Relaxed structures from a DFT study of these cases:
- (cyclopentadienyl)tris(dimethylamido)hafnium adsorbed on a full inhibitor layer of trimethoxy(phenyl)silane (bound by SiPh(OMe)3 + H* → SiC8H11O2* + CH4O; 2.1 per nm²) on amorphous SiO2 with 4.1 OH per nm²
- the reaction O-H* + HfCp(NMe2)3 → O-Hf(C5H5)(NMe2)2* + HNMe2 (HfCp(NMe2)3 = (cyclopentadienyl)tris(dimethylamido)hafnium) at a full inhibitor layer of trimethoxy(phenyl)silane (bound by SiPh(OMe)3 + H* → SiC8H11O2* + CH4O; 2.1 per nm²) on amorphous SiO2 with 4.1 OH per nm²
- the reaction O-[C8H11O2Si]* + HfCp(NMe2)3 → O-Hf(C5H5)(NMe2)2* + [C8H11O2Si]NMe2 (HfCp(NMe2)3 = (cyclopentadienyl)tris(dimethylamido)hafnium) at a full inhibitor layer of trimethoxy(phenyl)silane (bound by SiPh(OMe)3 + H* → SiC8H11O2* + CH4O; 2.1 per nm²) on amorphous SiO2 with 4.1 OH per nm²
- (cyclopentadienyl)tris(dimethylamido)hafnium adsorbed on a full inhibitor layer of trimethoxy(phenyl)silane (bound by SiPh(OMe)3 + H* → SiC8H11O2* + CH4O; 2.1 per nm²), less one molecule per cell, on amorphous SiO2 with 4.1 OH per nm²
- the reaction O-H* + HfCp(NMe2)3 → O-Hf(C5H5)(NMe2)2* + HNMe2 (HfCp(NMe2)3 = (cyclopentadienyl)tris(dimethylamido)hafnium) at a full inhibitor layer of trimethoxy(phenyl)silane (bound by SiPh(OMe)3 + H* → SiC8H11O2* + CH4O; 2.1 per nm²), less one molecule per cell, on amorphous SiO2 with 4.1 OH per nm²
- the reaction O-[C8H11O2Si]* + HfCp(NMe2)3 → O-Hf(C5H5)(NMe2)2* + [C8H11O2Si]NMe2 (HfCp(NMe2)3 = (cyclopentadienyl)tris(dimethylamido)hafnium) at a full inhibitor layer of trimethoxy(phenyl)silane (bound by SiPh(OMe)3 + H* → SiC8H11O2* + CH4O; 2.1 per nm²), less one molecule per cell, on amorphous SiO2 with 4.1 OH per nm²

They can include metastable forms and reference structures, such as a clean host or a free molecule. Learned potentials proposed many of the starting structures, and made any amorphous part.

A slab (C35H65HfN3O66Si32), relaxed in r2SCAN+rVV10 with the first 34 atoms held:
202
Lattice="12.0481 0 0 -0.1842 12.0409 0 0 0 32.5" pbc="T T F"
H 6.495 8.504 6
H 1.397 2.37 6.221
H 5.891 4.253 6.189
H 11.44 11.547 6.236
O 0.269 11.591 6.618
O 0.771 2.226 6.933
O 8.161 3.645 7.092
H 10.633 4.226 7.212
Si 6.606 3.958 7.436
Si 6.571 8.685 7.449
Si 0.771 0.764 7.654
O 7.192 10.182 7.744
H 2.94 4.14 7.884
Si 9.444 3.98 8.027
O 5.941 2.668 8.148
O 7.549 7.546 8.092
O 5.076 8.57 8.086
O 2.237 0.405 8.21
O 6.488 5.182 8.481
O 9.145 0.083 8.704
O 11.695 0.874 8.784
O 9.067 5.368 8.81
O 3.884 10.753 8.875
O 9.703 2.679 8.951
Si 7.654 6.183 8.968
Si 7.948 10.878 9.001
Si 3.326 0.06 9.347
Si 10.2 1.178 9.301
Si 4.285 9.267 9.312
O 8.806 9.659 9.647
O 2.968 8.441 9.835
O 6.863 11.426 10.101
O 5.329 9.28 10.562
O 2.308 11.819 10.685
Si 3.012 4.29 9.328
O 2.999 5.886 9.455
O 4.475 1.164 9.66
Si 5.372 2.514 9.683
O 4.383 3.745 9.993
O 1.792 3.583 10.134
O 7.314 6.462 10.52
Si 2.838 7.017 10.565
O 10.313 1.084 10.904
O 6.511 2.611 10.865
Si 9.182 9.481 11.22
O 1.386 6.785 11.262
O 10.646 10.053 11.498
O 11.722 3.244 11.555
O 4.13 7.009 11.563
Si 1.296 3.309 11.654
Si 7.08 11.501 11.7
O 9.001 7.972 11.756
Si 10.45 2.325 11.935
O 9.021 3.153 11.877
Si 4.96 8.381 11.901
Si 7.656 7.083 11.965
Si 1.994 0.299 12.131
O 7.938 0.855 12.111
Si 7.555 2.421 12.114
O 8.129 10.343 12.098
O 1.975 1.934 12.211
O 0.293 11.865 12.349
O 6.393 7.955 12.52
O 1.708 4.579 12.609
Si 1.162 6.119 12.734
O 5.801 11.338 12.661
O 3.94 9.244 12.794
Si 11.382 10.662 12.806
O 7.943 5.932 13.047
O 2.736 11.621 13.247
O 0.222 9.412 13.318
O 10.708 1.828 13.435
O 11.717 6.048 13.377
H 5.221 5.189 13.481
O 7.085 2.799 13.621
H 9.345 3.762 13.63
O 1.909 7.211 13.685
O 10.287 11.297 13.843
Si 3.363 10.272 13.897
H 7.862 10.195 14.052
H 3.6 5.174 14.218
Si 1.12 8.513 14.322
Si 5.96 11.319 14.312
C 4.665 5.136 14.419
Si 10.218 0.739 14.529
O 9.459 4.25 14.454
Si 8.628 5.631 14.48
O 7.238 10.435 14.747
O 2.299 9.482 14.835
O 4.584 10.675 14.848
O 6.158 0.758 14.912
O 8.71 1.113 14.934
H 4.908 4.194 14.921
Si 11.283 6.489 14.904
O 9.695 6.798 14.876
H 1.07 3.426 15.047
Si 7.281 1.935 15.069
H 2.835 3.233 15.123
O 4.993 6.262 15.242
O 0.061 7.827 15.329
H 10.14 9.312 15.605
C 1.944 3.464 15.703
O 7.542 5.527 15.656
O 11.141 0.856 15.845
O 11.622 5.396 16.041
O 1.61 0.333 16.303
O 2.102 4.782 16.273
Si 6.219 6.193 16.291
H 4.684 8.712 16.323
O 11.732 10.417 16.324
O 7.042 2.71 16.419
H 3.393 11.854 16.357
H 1.83 2.718 16.488
C 10.456 9.814 16.517
H 4.757 1.606 16.592
H 10.307 3.172 16.72
Si -0.087 11.98 16.736
H 9.686 10.552 16.767
C 6.564 7.869 16.92
C 5.61 8.878 16.859
H 2.287 10.564 16.854
C 2.488 11.631 16.908
H 8.336 4.201 17.04
H 2.971 7.471 17.014
Si 0.811 5.324 17.119
H 10.529 9.078 17.319
H 5.132 10.903 17.297
H 9.196 1.939 17.354
C 5.858 10.114 17.43
C 4.661 1.831 17.639
C 9.716 2.864 17.582
H 3.631 3.776 17.612
O 5.859 5.235 17.614
C 7.753 8.109 17.615
H 8.52 7.347 17.652
H 10.022 5.574 17.75
H 3.836 5.703 17.761
C 2.267 7.72 17.8
N 8.73 3.915 17.935
H 2.627 11.922 17.95
C 1.135 6.925 17.986
C 7.037 10.339 18.125
C 4.088 2.989 18.182
O 0.338 4.239 18.233
C 4.745 5.837 18.339
C 7.964 9.316 18.255
H 10.386 2.701 18.419
C 9.41 5.082 18.508
H 4.927 6.899 18.495
H 3.42 9.395 18.482
H 7.259 11.313 18.538
H 5.644 0.109 18.624
C 11.99 0.176 18.577
C 2.512 8.82 18.614
C 5.155 1.057 18.705
H 1.636 1.508 18.662
Hf 6.647 3.072 18.671
H 8.866 9.463 18.834
H 8.685 5.779 18.909
H 10.115 10.928 18.901
C 0.218 7.317 18.974
H 11.373 6.725 19.149
C 0.917 0.935 19.238
H 10.066 4.767 19.316
H 4.673 5.346 19.3
H 6.955 6.399 19.403
C 10.896 11.509 19.371
C 4.195 2.918 19.595
C 0.76 4.158 19.585
C 1.595 9.189 19.59
H 1.675 3.571 19.662
C 0.435 8.442 19.757
C 4.841 1.719 19.918
N 7.783 1.808 19.911
H 0.934 5.148 20.015
H -0.023 3.653 20.154
H 1.774 10.061 20.209
H 6.68 0.016 20.262
H 9.874 1.855 20.323
H 9.064 3.443 20.315
H 3.872 3.662 20.306
N 6.706 4.48 20.267
C 6.863 5.912 20.37
H 11.756 8.729 20.508
C 7.536 0.572 20.627
C 1.006 0.951 20.625
C 8.95 2.394 20.566
H 8.223 11.945 20.578
C 10.977 11.523 20.758
H 5.077 1.375 20.911
H 6.008 6.386 20.885
H 7.756 6.178 20.963
H 1.786 1.533 21.104
H 10.261 10.96 21.347
C 0.111 0.213 21.39
C 6.452 4.005 21.616
H 7.364 0.767 21.701
H 8.836 2.343 21.66
H 6.444 2.919 21.672
H 5.485 4.375 22.004
H 7.222 4.367 22.315
H 0.186 0.213 22.471

A slab (C33H58HfN2O66Si32), relaxed in r2SCAN+rVV10 with the first 34 atoms held:
192
Lattice="12.0481 0 0 -0.1842 12.0409 0 0 0 32.5" pbc="T T F"
H 6.495 8.504 6
H 1.397 2.37 6.221
H 5.891 4.253 6.189
H 11.44 11.547 6.236
O 0.269 11.591 6.618
O 0.771 2.226 6.933
O 8.161 3.645 7.092
H 10.633 4.226 7.212
Si 6.606 3.958 7.436
Si 6.571 8.685 7.449
Si 0.771 0.764 7.654
O 7.192 10.182 7.744
H 2.94 4.14 7.884
Si 9.444 3.98 8.027
O 5.941 2.668 8.148
O 7.549 7.546 8.092
O 5.076 8.57 8.086
O 2.237 0.405 8.21
O 6.488 5.182 8.481
O 9.145 0.083 8.704
O 11.695 0.874 8.784
O 9.067 5.368 8.81
O 3.884 10.753 8.875
O 9.703 2.679 8.951
Si 7.654 6.183 8.968
Si 7.948 10.878 9.001
Si 3.326 0.06 9.347
Si 10.2 1.178 9.301
Si 4.285 9.267 9.312
O 8.806 9.659 9.647
O 2.968 8.441 9.835
O 6.863 11.426 10.101
O 5.329 9.28 10.562
O 2.308 11.819 10.685
Si 3.028 4.297 9.331
O 3.009 5.89 9.485
O 4.472 1.165 9.66
Si 5.372 2.51 9.667
O 4.398 3.748 9.995
O 1.818 3.577 10.136
O 7.303 6.464 10.516
Si 2.832 7.028 10.587
O 6.565 2.604 10.779
O 10.349 1.086 10.903
Si 9.184 9.479 11.222
O 1.378 6.79 11.283
O 11.75 3.262 11.534
O 10.648 10.048 11.515
O 4.114 7.043 11.597
Si 1.318 3.311 11.654
O 9.007 7.963 11.735
Si 7.094 11.498 11.704
O 9.073 3.166 11.827
Si 10.492 2.335 11.925
Si 4.964 8.406 11.923
Si 7.614 2.419 12.005
Si 7.654 7.089 11.957
Si 2.004 0.294 12.137
O 7.987 0.851 12.055
O 8.129 10.332 12.108
O 1.984 1.932 12.216
O 0.305 11.852 12.355
O 6.403 7.973 12.517
O 1.716 4.584 12.613
O 5.836 11.365 12.702
Si 1.159 6.121 12.758
Si 11.383 10.661 12.821
O 3.997 9.283 12.858
O 7.928 5.941 13.039
O 2.746 11.625 13.256
O 10.769 1.858 13.431
H 5.459 5.137 13.361
O 11.73 6.029 13.438
O 0.212 9.415 13.362
O 7.085 2.806 13.472
H 9.331 3.9 13.666
O 1.911 7.215 13.702
H 3.75 4.952 13.8
O 10.296 11.321 13.853
Si 3.378 10.3 13.954
C 4.762 5 14.189
H 7.863 10.196 14.199
Si 1.129 8.512 14.35
Si 5.963 11.358 14.356
Si 10.28 0.776 14.534
O 9.293 4.296 14.545
Si 8.553 5.733 14.522
H 5.007 4.063 14.697
O 9.673 6.889 14.807
O 7.184 10.421 14.845
O 6.237 0.816 14.903
O 8.773 1.204 14.922
Si 7.34 2.016 14.913
Si 11.244 6.53 14.936
O 2.304 9.487 14.861
O 4.572 10.765 14.925
O 4.84 6.112 15.089
H 1.369 4.135 15.151
O 0.075 7.834 15.376
O 7.453 5.86 15.674
O 11.231 0.832 15.837
H 2.992 3.838 15.8
H 9.913 9.079 15.883
C 1.934 3.879 16.048
O 7.028 3.021 16.094
O 11.441 5.441 16.102
H 4.125 1.726 16.207
Si 5.981 6.213 16.228
H 1.608 2.895 16.395
H 9.268 10.636 16.416
O 1.377 11.9 16.408
C 10.005 9.858 16.638
O 11.334 10.349 16.634
H 3.208 11.036 16.731
H 3.872 8.301 16.807
Si 11.857 11.871 16.849
O 1.762 4.871 17.067
C 5.963 7.845 17.069
C 2.252 11.117 17.233
C 4.352 1.718 17.263
C 4.771 8.506 17.381
H 1.843 10.115 17.395
H 9.881 1.759 17.499
O 5.704 5.111 17.475
Si 0.254 5.343 17.482
H 5.414 11.936 17.454
H 8.055 7.688 17.552
H 9.774 9.426 17.616
C 7.112 8.161 17.806
C 5.134 0.749 17.92
H 9.082 3.256 17.917
H 3.364 3.557 18.034
Hf 6.494 2.847 18.055
H 8.652 11.66 18.118
C 9.225 2.219 18.243
C 3.962 2.682 18.218
H 3.84 5.728 18.162
H 2.404 11.606 18.197
N 7.97 1.508 18.37
H 1.583 1.713 18.45
O 11.511 4.245 18.392
C 4.848 5.587 18.549
H 7.871 5.663 18.536
C 0.354 6.878 18.505
H 2.494 7.071 18.544
C 4.708 9.372 18.466
C 12.018 0.294 18.65
H 10.257 6.947 18.741
H 3.777 9.856 18.724
C 8.154 0.159 18.788
H 7.032 11.658 18.782
C 7.051 9.02 18.892
H 5.237 6.514 18.964
C 1.558 7.413 18.966
C 0.928 1.192 19.14
C 11.21 7.359 19.066
H 9.765 2.254 19.198
H 10.34 10.914 19.247
C 5.201 1.096 19.294
H 4.855 4.837 19.331
C 5.834 9.589 19.25
C 4.479 2.292 19.477
H 7.944 9.236 19.47
N 7.193 4.014 19.64
C 7.877 5.277 19.556
C 11.051 11.656 19.585
H 8.586 0.092 19.803
C 11.707 4.197 19.802
H 8.934 5.178 19.858
C 1.579 8.362 19.983
H 5.736 0.56 20.062
H 0.723 4.179 20.06
C 11.226 8.314 20.071
H 5.767 10.221 20.128
H 11.249 3.284 20.175
H 7.434 6.052 20.208
H 11.246 5.06 20.288
H 2.526 8.742 20.348
H 4.373 2.832 20.407
C 1.097 1.393 20.503
H 10.294 8.662 20.505
C 0.391 8.805 20.544
H 1.87 2.067 20.853
C 11.173 11.896 20.948
H 6.923 2.452 21.024
C 7.376 3.442 20.953
H 8.443 3.329 21.209
H 0.409 9.537 21.341
C 0.274 0.739 21.413
H 10.534 11.37 21.649
H 6.928 4.073 21.742
H 0.392 0.909 22.477

A slab (C24H42O66Si32), relaxed in r2SCAN+rVV10 with the first 34 atoms held:
164
Lattice="12.0481 0 0 -0.1842 12.0409 0 0 0 30" pbc="T T F"
H 6.495 8.504 6
H 1.397 2.37 6.221
H 5.891 4.253 6.189
H 11.44 11.547 6.236
O 0.269 11.591 6.618
O 0.771 2.226 6.933
O 8.161 3.645 7.092
H 10.633 4.226 7.212
Si 6.606 3.958 7.436
Si 6.571 8.685 7.449
Si 0.771 0.764 7.654
O 7.192 10.182 7.744
H 2.94 4.14 7.884
Si 9.444 3.98 8.027
O 5.941 2.668 8.148
O 7.549 7.546 8.092
O 5.076 8.57 8.086
O 2.237 0.405 8.21
O 6.488 5.182 8.481
O 9.145 0.083 8.704
O 11.695 0.874 8.784
O 9.067 5.368 8.81
O 3.884 10.753 8.875
O 9.703 2.679 8.951
Si 7.654 6.183 8.968
Si 7.948 10.878 9.001
Si 3.326 0.06 9.346
Si 10.2 1.178 9.301
Si 4.285 9.267 9.312
O 8.806 9.659 9.647
O 2.968 8.441 9.835
O 6.863 11.426 10.101
O 5.329 9.28 10.562
O 2.308 11.819 10.685
Si 3.02 4.293 9.332
O 3.01 5.888 9.474
O 4.474 1.164 9.662
Si 5.371 2.513 9.67
O 4.392 3.747 9.993
O 1.812 3.58 10.15
O 7.302 6.465 10.515
Si 2.843 7.024 10.58
O 6.551 2.622 10.8
O 10.339 1.077 10.901
Si 9.186 9.472 11.218
O 1.402 6.789 11.287
O 10.667 10.009 11.486
O 11.743 3.248 11.555
O 4.131 7.038 11.581
Si 1.313 3.307 11.669
O 9.001 7.962 11.738
Si 7.088 11.487 11.706
Si 10.489 2.311 11.938
O 9.066 3.146 11.861
Si 4.968 8.405 11.92
O 7.964 0.85 12.047
Si 7.597 2.415 12.027
Si 7.654 7.081 11.962
Si 1.999 0.285 12.135
O 8.146 10.342 12.107
O 1.975 1.92 12.226
O 0.305 11.828 12.334
O 6.402 7.969 12.52
O 1.714 4.575 12.631
O 5.832 11.351 12.711
Si 1.166 6.116 12.754
Si 11.419 10.603 12.788
O 3.986 9.265 12.864
O 7.944 5.936 13.036
O 0.276 9.373 13.308
O 2.725 11.61 13.269
O 10.781 1.787 13.423
O 11.707 6.091 13.355
O 7.075 2.767 13.517
H 9.303 3.89 13.584
H 4.584 5.768 13.623
O 1.927 7.18 13.732
O 10.342 11.224 13.849
Si 3.359 10.277 13.961
H 7.886 10.235 14.252
Si 1.136 8.48 14.359
Si 5.939 11.327 14.369
Si 10.299 0.68 14.502
O 9.313 4.253 14.479
Si 8.563 5.686 14.518
C 4.438 5.38 14.631
H 5.022 4.459 14.738
O 8.755 1.019 14.814
H 3.387 5.15 14.789
O 7.141 10.365 14.848
O 6.2 0.785 14.936
Si 7.383 1.894 14.899
Si 11.268 6.492 14.9
O 9.686 6.813 14.876
O 2.286 9.482 14.887
O 4.543 10.746 14.939
H 1.218 3.17 14.976
O 0.043 7.834 15.357
H 2.901 2.868 15.464
O 7.421 5.754 15.624
O 4.827 6.375 15.587
O 11.199 0.783 15.823
C 1.896 3.085 15.83
H 9.889 9.431 15.815
O 11.621 5.313 15.925
H 2.197 0.071 15.952
O 7.402 2.749 16.234
H 5.103 8.872 16.426
H 1.555 2.273 16.471
Si 6.128 6.116 16.523
H 6.792 3.438 16.562
O 1.946 4.31 16.569
C 10.098 9.666 16.859
O 11.311 10.413 16.958
C 2.009 11.858 17.017
H 2.063 10.774 17.123
Si 0.572 4.961 17.167
H 2.962 6.805 17.215
Si 11.372 12.018 17.212
C 5.783 8.814 17.266
H 9.249 10.212 17.283
H 9.457 2.087 17.387
O 5.974 4.719 17.386
H 10.224 8.733 17.409
H 3.066 0.277 17.482
C 6.386 7.593 17.583
O 1.031 0.331 17.659
H 5.602 10.903 17.726
H 3.946 4.451 17.797
C 2.22 7.182 17.913
C 6.061 9.96 18.002
O 11.77 3.913 18.074
C 1.024 6.48 18.112
C 9.489 1.565 18.334
C 4.904 4.512 18.317
H 3.393 8.903 18.423
C 10.402 0.527 18.539
C 2.461 8.375 18.585
C 7.269 7.547 18.671
H 5.098 3.575 18.837
H 7.758 6.614 18.93
H 4.872 5.328 19.044
C 0.083 7.01 19.004
H 0.915 2.528 19.061
C 6.938 9.899 19.077
H 7.918 2.762 19.161
H 11.198 6.481 19.176
C 8.621 1.958 19.347
C 0.256 3.371 19.281
C 7.535 8.689 19.416
C 1.51 8.892 19.456
H 7.172 10.796 19.64
C 0.32 8.206 19.669
H 0.806 4.13 19.848
C 10.239 11.932 19.788
H 11.47 3.013 19.885
H 1.695 9.83 19.967
H 10.938 11.119 19.964
H 8.219 8.64 20.255
H 11.625 8.604 20.351
C 8.662 1.325 20.583
C 9.567 0.289 20.805
H 7.99 1.634 21.376
H 9.414 11.835 21.769

A slab (C35H65HfN3O66Si32), relaxed in r2SCAN+rVV10 with the first 34 atoms held:
202
Lattice="12.0481 0 0 -0.1842 12.0409 0 0 0 32.5" pbc="T T F"
H 6.495 8.504 6
H 1.397 2.37 6.221
H 5.891 4.253 6.189
H 11.44 11.547 6.236
O 0.269 11.591 6.618
O 0.771 2.226 6.933
O 8.161 3.645 7.092
H 10.633 4.226 7.212
Si 6.606 3.958 7.436
Si 6.571 8.685 7.449
Si 0.771 0.764 7.654
O 7.192 10.182 7.744
H 2.94 4.14 7.884
Si 9.444 3.98 8.027
O 5.941 2.668 8.148
O 7.549 7.546 8.092
O 5.076 8.57 8.086
O 2.237 0.405 8.21
O 6.488 5.182 8.481
O 9.145 0.083 8.704
O 11.695 0.874 8.784
O 9.067 5.368 8.81
O 3.884 10.753 8.875
O 9.703 2.679 8.951
Si 7.654 6.183 8.968
Si 7.948 10.878 9.001
Si 3.326 0.06 9.347
Si 10.2 1.178 9.301
Si 4.285 9.267 9.312
O 8.806 9.659 9.647
O 2.968 8.441 9.835
O 6.863 11.426 10.101
O 5.329 9.28 10.562
O 2.308 11.819 10.685
Si 2.982 4.31 9.34
O 2.931 5.9 9.52
O 4.469 1.173 9.669
Si 5.354 2.532 9.662
O 4.361 3.757 9.985
O 1.774 3.593 10.157
O 7.355 6.459 10.533
Si 2.811 7.042 10.634
O 6.557 2.687 10.763
O 10.374 1.105 10.908
Si 9.24 9.51 11.2
O 1.409 6.786 11.437
O 10.736 10.049 11.396
O 4.137 7.046 11.588
Si 1.339 3.331 11.699
O 11.765 3.266 11.671
O 9.068 8.001 11.714
Si 7.125 11.487 11.704
O 9.091 3.155 11.896
Si 4.996 8.4 11.916
O 7.958 0.885 11.97
Si 10.509 2.305 11.988
Si 7.603 2.444 11.977
Si 7.73 7.121 11.961
Si 2.047 0.315 12.132
O 8.229 10.395 12.085
O 2.021 1.942 12.209
O 0.365 11.849 12.373
O 6.443 7.975 12.497
O 1.811 4.563 12.669
Si 11.479 10.591 12.721
O 5.896 11.326 12.738
O 4.015 9.281 12.846
Si 1.271 6.093 12.935
O 8.108 6.036 13.073
O 0.343 9.34 13.187
O 2.833 11.689 13.243
H 5.526 5.834 13.425
O 10.774 1.741 13.48
O 7.03 2.783 13.455
H 9.322 3.935 13.617
O -0.077 5.93 13.832
O 2.054 7.245 13.8
O 10.396 11.176 13.785
Si 3.419 10.33 13.919
H 3.578 2.954 13.998
H 3.902 5.342 13.951
C 4.94 5.44 14.253
Si 1.202 8.55 14.314
Si 5.992 11.309 14.393
Si 10.203 0.576 14.454
O 9.359 4.292 14.515
H 5.319 4.447 14.502
O 8.64 0.926 14.633
Si 8.712 5.783 14.562
Si 7.338 1.886 14.803
O 2.297 9.612 14.836
O 6.156 0.788 14.929
O 7.159 10.341 14.88
O 4.588 10.724 14.934
C 3.438 2.65 15.034
O 9.873 6.821 15.005
H 2.65 1.889 15.057
Si 11.457 6.569 15.308
H 7.993 10.578 15.322
H 4.362 2.202 15.399
H 0.632 4.021 15.359
O 5.001 6.327 15.369
O 0.143 8.045 15.409
H 0.647 2.262 15.535
O 7.55 5.916 15.647
O 3.094 3.797 15.796
O 10.801 0.568 15.959
C 0.316 3.2 15.99
H 11.277 3.188 16.025
O 7.421 2.723 16.146
H 5.372 8.823 16.145
H 2.387 6.525 16.21
H 0.909 11.409 16.224
H 6.838 3.474 16.41
H 8.386 8.634 16.354
O 9.415 10.4 16.372
Si 6.161 6.083 16.476
H 9.397 3.947 16.75
O 11.771 5.829 16.674
H 0.829 9.74 16.826
C 9.099 9.145 16.994
H 10.004 8.549 17.078
C 0.816 10.783 17.118
O 5.944 4.614 17.194
C 5.729 8.745 17.162
H 2.706 8.766 17.161
Si 10.279 11.549 17.168
H 3.227 0.934 17.285
Si 2.603 3.801 17.346
C 2.662 6.631 17.25
N 0.876 3.333 17.359
H 7.695 0.565 17.479
H 1.042 1.221 17.453
H 9.134 6.521 17.48
H 4.881 1.456 17.621
C 6.173 7.51 17.646
H 5.385 10.822 17.566
C 9.425 4.334 17.754
C 2.839 7.894 17.787
H 1.666 10.976 17.777
O 11.671 11.061 17.829
H 0.062 8.075 17.852
C 3.859 1.441 18.017
C 2.876 5.486 18.03
H 8.654 9.301 17.98
C 5.732 9.876 17.969
C 0.66 2.048 18.053
C 9.261 5.681 18.141
H 11.64 1.883 18.197
O 3.424 2.76 18.301
C 8.149 0.526 18.462
C 9.47 0.089 18.612
C 6.162 4.225 18.556
H 5.781 3.214 18.662
Hf 11.614 5.113 18.698
H 7.223 4.242 18.798
H 3.844 0.863 18.945
C 9.63 3.573 18.923
C -0.126 8.191 18.917
H 1.149 2.049 19.02
H 9.744 2.505 18.961
C 6.611 7.445 18.974
C 3.212 8.043 19.117
H 10.935 8.661 19.06
H 5.602 4.875 19.223
C 3.328 5.659 19.34
H 0.612 8.901 19.315
C 6.162 9.787 19.288
H 6.391 1.284 19.429
H 6.969 6.514 19.385
C 9.349 5.75 19.55
H 3.333 9.035 19.537
C 7.409 0.941 19.561
N -0.053 6.922 19.605
C 6.602 8.569 19.789
C 10.009 0.037 19.906
H 3.535 4.787 19.944
C 3.481 6.926 19.888
H 6.162 10.663 19.923
C 9.576 4.449 20.036
H 10.842 11.728 20.042
H 9.279 6.65 20.14
H 11.257 2.338 20.353
N 0.389 4.105 20.396
C 7.966 0.903 20.834
H 6.938 8.493 20.817
H 3.812 7.037 20.915
C 9.263 0.438 21.008
C 11.974 2.859 20.976
C 11.728 7.174 21.008
H 9.707 4.172 21.069
H 1.679 5.627 21.076
H 10.846 7.826 21.13
H 0.763 2.164 21.162
C 1.344 4.635 21.35
H 2.225 3.98 21.454
H 0.523 7.698 21.484
H 11.544 6.254 21.559
H 7.385 1.23 21.689
H 9.701 0.4 21.999
H 11.5 3.027 21.961
H 0.893 4.696 22.356

A slab (C25H48HfN2O64Si31), relaxed in r2SCAN+rVV10 with the first 34 atoms held:
171
Lattice="12.0481 0 0 -0.1842 12.0409 0 0 0 32.5" pbc="T T F"
H 6.495 8.504 6
H 1.397 2.37 6.221
H 5.891 4.253 6.189
H 11.44 11.547 6.236
O 0.269 11.591 6.618
O 0.771 2.226 6.933
O 8.161 3.645 7.092
H 10.633 4.226 7.212
Si 6.606 3.958 7.436
Si 6.571 8.685 7.449
Si 0.771 0.764 7.654
O 7.192 10.182 7.744
H 2.94 4.14 7.884
Si 9.444 3.98 8.027
O 5.941 2.668 8.148
O 7.549 7.546 8.092
O 5.076 8.57 8.086
O 2.237 0.405 8.21
O 6.488 5.182 8.481
O 9.145 0.083 8.704
O 11.695 0.874 8.784
O 9.067 5.368 8.81
O 3.884 10.753 8.875
O 9.703 2.679 8.951
Si 7.654 6.183 8.968
Si 7.948 10.878 9.001
Si 3.326 0.06 9.347
Si 10.2 1.178 9.301
Si 4.285 9.267 9.312
O 8.806 9.659 9.647
O 2.968 8.441 9.835
O 6.863 11.426 10.101
O 5.329 9.28 10.562
O 2.308 11.819 10.685
Si 3.018 4.295 9.333
O 3.033 5.891 9.464
O 4.479 1.16 9.663
Si 5.372 2.512 9.67
O 4.385 3.737 9.996
O 1.801 3.604 10.156
O 7.303 6.469 10.514
Si 2.851 7.021 10.574
O 6.559 2.63 10.795
O 10.334 1.076 10.904
Si 9.186 9.475 11.217
O 1.409 6.778 11.272
O 10.665 10.025 11.464
O 11.747 3.226 11.583
O 4.133 7.038 11.584
Si 1.316 3.313 11.679
O 9.004 7.966 11.74
Si 7.085 11.486 11.706
O 9.076 3.136 11.892
Si 4.97 8.405 11.921
O 7.956 0.85 12.046
Si 10.494 2.289 11.965
Si 7.598 2.417 12.026
Si 7.658 7.082 11.959
Si 1.999 0.299 12.129
O 8.144 10.341 12.109
O 2 1.932 12.216
O 0.294 11.865 12.315
O 6.405 7.968 12.522
O 1.708 4.578 12.644
Si 1.16 6.12 12.743
O 5.829 11.345 12.711
Si 11.434 10.615 12.756
O 3.987 9.27 12.86
O 7.956 5.929 13.025
O 0.337 9.398 13.219
O 11.693 6.12 13.318
O 2.716 11.616 13.264
O 10.779 1.759 13.457
O 7.061 2.768 13.514
H 4.469 5.604 13.589
H 9.313 3.871 13.66
O 1.925 7.182 13.72
O 10.359 11.197 13.842
Si 3.352 10.285 13.95
H 7.829 10.176 14.213
Si 1.136 8.5 14.311
Si 5.926 11.324 14.369
Si 10.278 0.636 14.515
O 9.27 4.254 14.545
Si 8.555 5.707 14.518
C 4.377 5.242 14.613
H 4.995 4.344 14.726
O 8.727 0.989 14.784
H 3.339 4.974 14.808
O 7.129 10.362 14.848
O 6.182 0.782 14.936
Si 7.369 1.883 14.883
Si 11.288 6.517 14.878
O 9.693 6.814 14.867
O 2.279 9.492 14.874
O 4.528 10.752 14.936
O 0.005 7.911 15.29
O 4.763 6.276 15.521
O 7.397 5.845 15.607
H 1.541 3.597 15.665
H 9.583 9.294 15.848
O 11.089 0.687 15.902
O 11.76 5.402 15.908
O 7.41 2.715 16.235
H 1.95 11.908 16.154
H 4.987 8.835 16.327
H 1.355 2.004 16.397
H 2.92 2.829 16.474
C 1.829 2.982 16.521
Si 6.058 6.1 16.481
H 6.832 3.44 16.555
H 2.335 6.244 16.775
C 9.934 9.44 16.87
O 11.111 10.242 16.873
H 2.253 7.974 17.115
C 5.563 8.768 17.241
C 1.875 11.63 17.209
Si 11.206 11.819 17.244
H 8.674 1.004 17.343
O 5.994 4.681 17.319
H 10.187 8.466 17.291
H 1.953 10.544 17.295
H 9.538 3.407 17.461
H 9.092 6.043 17.478
H 9.133 9.891 17.465
C 2.283 6.98 17.585
C 6.164 7.556 17.595
H 2.883 0.06 17.748
H 5.242 10.828 17.745
O 0.844 0.055 17.778
N 1.447 3.632 17.764
H 3.976 4.476 17.828
Hf 0.067 5.134 17.838
C 5.701 9.892 18.045
H 3.229 6.916 18.144
C 9.885 4.098 18.215
C 9.64 5.49 18.226
C 4.971 4.38 18.269
C 8.985 0.805 18.36
N 1.13 6.763 18.444
C 10.244 0.253 18.613
H 5.124 3.352 18.596
C 6.887 7.492 18.794
H 2.977 2.672 18.864
C 1.907 2.915 18.94
H 0.82 8.782 18.98
H 1.374 1.969 19.091
H 5.046 5.046 19.133
H 7.354 6.561 19.098
H 7.165 1.593 19.172
C 6.436 9.818 19.223
C 10.679 3.787 19.347
C 10.288 6.046 19.348
C 8.126 1.143 19.398
C 1.052 7.807 19.437
H 11.028 2.802 19.619
H 10.292 7.091 19.616
C 7.024 8.615 19.601
H 1.781 3.531 19.835
H 6.557 10.697 19.845
C 10.609 0.02 19.946
C 10.936 4.992 20.045
H 2.009 7.918 19.969
H 0.285 7.591 20.181
H 11.398 11.636 20.168
H 7.591 8.553 20.523
C 8.509 0.918 20.714
H 11.523 5.094 20.946
C 9.749 0.348 20.987
H 7.845 1.185 21.528
H 10.049 0.169 22.013
